Relaxed surfaces of Cd5OS4 (P21)

Miller indices refer to the conventional cell with roughly a = 7.0 Å, b = 6.5 Å, c = 10.7 Å, beta = 109.1°. A slab's termination, or an adsorbate's site, needn't be the most stable one. Unless it was free, the lattice is the bulk crystal's, which may come from another functional.

A (001) slab (20 Cd, 4 O and 16 S atoms), relaxed in r2SCAN+rVV10:
40
Lattice="6.5249 0 0 0 6.9822 0 0 0 32.5499" pbc="T T F"
S 0.785 2.209 7.053
S 4.032 4.828 7.115
Cd 6.374 4.379 7.707
Cd 3.079 2.663 7.845
Cd 6.258 1.237 9.116
Cd 3.372 6.153 9.143
O 4.048 1.279 9.238
S 0.822 5.94 9.394
Cd 3.368 2.257 11.112
S 0.813 2.302 11.201
S 4.069 4.698 11.185
Cd 0.074 4.711 11.505
Cd 0.138 0.88 13.189
S 4.118 1.022 13.167
Cd 3.021 5.715 13.249
O 0.827 5.776 13.276
S 0.868 2.322 15.145
Cd 0.106 4.745 15.08
Cd 3.403 2.262 15.238
S 4.102 4.686 15.293
Cd 0.141 1.267 17.312
S 0.84 5.825 17.257
S 4.13 1.208 17.404
Cd 3.369 5.766 17.47
O 4.089 4.735 19.274
Cd 6.284 4.797 19.301
S 0.856 2.507 19.383
Cd 3.4 2.649 19.361
Cd 3.336 5.801 21.045
S 4.076 1.227 21.349
Cd 0.105 1.272 21.438
S 0.807 5.813 21.365
S 4.085 4.571 23.156
O 0.786 2.25 23.312
Cd 2.996 2.292 23.434
Cd 0.109 4.358 23.407
Cd 6.341 0.866 24.705
Cd 3.112 6.133 24.843
S 0.769 5.683 25.435
S 4.047 1.32 25.497
